Relaxed surfaces of La4NiS4Sr (Cmcm)

Miller indices refer to the conventional cell with roughly a = 4.1 Å, b = 59.2 Å, c = 4.2 Å. A slab's termination, or an adsorbate's site, needn't be the most stable one. Unless it was free, the lattice is the bulk crystal's, which may come from another functional.

A (010) slab with O added as an adsorbate (32 La, 8 Ni, 1 O, 32 S and 8 Sr atoms), relaxed in RPBE with the first 40 atoms held:
81
Lattice="0 8.4383 0 -8.337 -4.2192 0 0 0 42.6338" pbc="T T F"
S -6.253 -1.055 6.604
S -2.084 -1.055 6.604
Sr -4.168 1.055 6.642
Sr 0 1.055 6.642
S -6.253 3.164 6.604
S -2.084 3.164 6.604
Sr -4.168 5.274 6.642
Sr 0 5.274 6.642
S -4.168 1.055 9.587
S 0 1.055 9.587
S -4.168 5.274 9.587
S 0 5.274 9.587
La -6.253 -1.055 9.692
La -2.084 -1.055 9.692
La -6.253 3.164 9.692
La -2.084 3.164 9.692
S -6.253 -1.055 12.628
S -2.084 -1.055 12.628
La -4.168 1.055 12.601
La 0 1.055 12.601
S -6.253 3.164 12.628
S -2.084 3.164 12.628
La -4.168 5.274 12.601
La 0 5.274 12.601
La -6.253 -1.055 15.55
La -2.084 -1.055 15.55
La -6.253 3.164 15.55
La -2.084 3.164 15.55
S -4.168 1.055 15.554
S 0 1.055 15.554
S -4.168 5.274 15.554
S 0 5.274 15.554
La -4.168 1.055 18.515
La 0 1.055 18.515
La -4.168 5.274 18.515
La 0 5.274 18.515
Ni -6.253 -1.055 19.333
Ni -2.084 -1.055 19.333
Ni -6.253 3.164 19.333
Ni -2.084 3.164 19.333
Ni -6.253 -3.164 20.807
Ni -6.253 1.055 20.807
Ni -2.084 1.053 20.804
Ni -2.084 5.275 20.804
La -8.331 -1.055 21.6
La -4.173 -1.055 21.605
La -8.332 3.164 21.605
La -4.174 3.164 21.6
S -8.335 -1.055 24.533
S -4.169 -1.055 24.546
S -4.17 3.164 24.533
S 0 7.384 24.546
La -6.253 -3.164 24.609
La -6.253 1.055 24.609
La -2.084 1.055 24.571
La -2.084 5.274 24.571
La -8.336 -1.055 27.464
La -4.175 -1.055 27.476
S -2.084 1.053 27.509
La -8.331 3.164 27.476
La -4.169 3.164 27.464
S -2.084 5.275 27.509
S -6.253 -3.164 27.587
S -6.253 1.055 27.587
S -8.32 -1.055 30.453
S -4.188 -1.055 30.512
La -2.084 1.084 30.498
S -8.318 3.164 30.512
S -4.186 3.164 30.453
La -2.084 5.244 30.498
La -6.253 -3.164 30.633
La -6.253 1.055 30.633
S -2.084 0.93 33.261
S -2.084 5.399 33.261
S -6.253 -3.164 33.523
S -6.253 1.055 33.523
Sr -4.2 -1.055 33.603
Sr -8.305 3.164 33.603
Sr -3.861 3.164 34.439
Sr -0.308 3.164 34.439
O -2.084 3.164 35.707

A (010) slab (32 La, 8 Ni, 32 S and 8 Sr atoms), relaxed in RPBE with the first 40 atoms held:
80
Lattice="0 8.4383 0 -8.337 -4.2192 0 0 0 42.6338" pbc="T T F"
S -6.253 -1.055 6.604
S -2.084 -1.055 6.604
Sr -4.168 1.055 6.642
Sr 0 1.055 6.642
S -6.253 3.164 6.604
S -2.084 3.164 6.604
Sr -4.168 5.274 6.642
Sr 0 5.274 6.642
S -4.168 1.055 9.587
S 0 1.055 9.587
S -4.168 5.274 9.587
S 0 5.274 9.587
La -6.253 -1.055 9.692
La -2.084 -1.055 9.692
La -6.253 3.164 9.692
La -2.084 3.164 9.692
S -6.253 -1.055 12.628
S -2.084 -1.055 12.628
La -4.168 1.055 12.601
La 0 1.055 12.601
S -6.253 3.164 12.628
S -2.084 3.164 12.628
La -4.168 5.274 12.601
La 0 5.274 12.601
La -6.253 -1.055 15.55
La -2.084 -1.055 15.55
La -6.253 3.164 15.55
La -2.084 3.164 15.55
S -4.168 1.055 15.554
S 0 1.055 15.554
S -4.168 5.274 15.554
S 0 5.274 15.554
La -4.168 1.055 18.515
La 0 1.055 18.515
La -4.168 5.274 18.515
La 0 5.274 18.515
Ni -6.253 -1.055 19.333
Ni -2.084 -1.055 19.333
Ni -6.253 3.164 19.333
Ni -2.084 3.164 19.333
Ni -6.253 -3.164 20.829
Ni -6.253 1.055 20.829
Ni -2.084 1.057 20.826
Ni -2.084 5.272 20.826
La -4.168 -1.055 21.592
La -4.169 3.164 21.591
La 0.001 3.164 21.591
La -0.001 7.384 21.592
La -6.253 -3.164 24.539
La -6.253 1.055 24.539
La -2.084 1.054 24.54
La -2.084 5.275 24.54
S -4.169 -1.055 24.559
S -4.169 3.164 24.558
S 0 3.164 24.558
S 0 7.384 24.559
S -6.253 -3.164 27.472
La -4.168 -1.055 27.51
S -6.253 1.055 27.472
S -2.084 1.054 27.471
La -4.168 3.164 27.508
La 0 3.164 27.508
S -2.084 5.274 27.471
La -0.001 7.384 27.51
La -6.253 -3.164 30.414
La -6.253 1.055 30.414
La -2.084 1.056 30.413
La -2.084 5.273 30.413
S -4.168 -1.055 30.518
S -4.169 3.164 30.517
S 0.001 3.164 30.517
S 0 7.384 30.518
S -6.253 -3.164 33.508
Sr -8.335 -1.055 33.459
Sr -4.167 -1.055 33.458
S -6.253 1.055 33.508
S -2.084 1.056 33.505
Sr -4.171 3.164 33.459
S -2.084 5.273 33.505
Sr -0.002 7.384 33.458
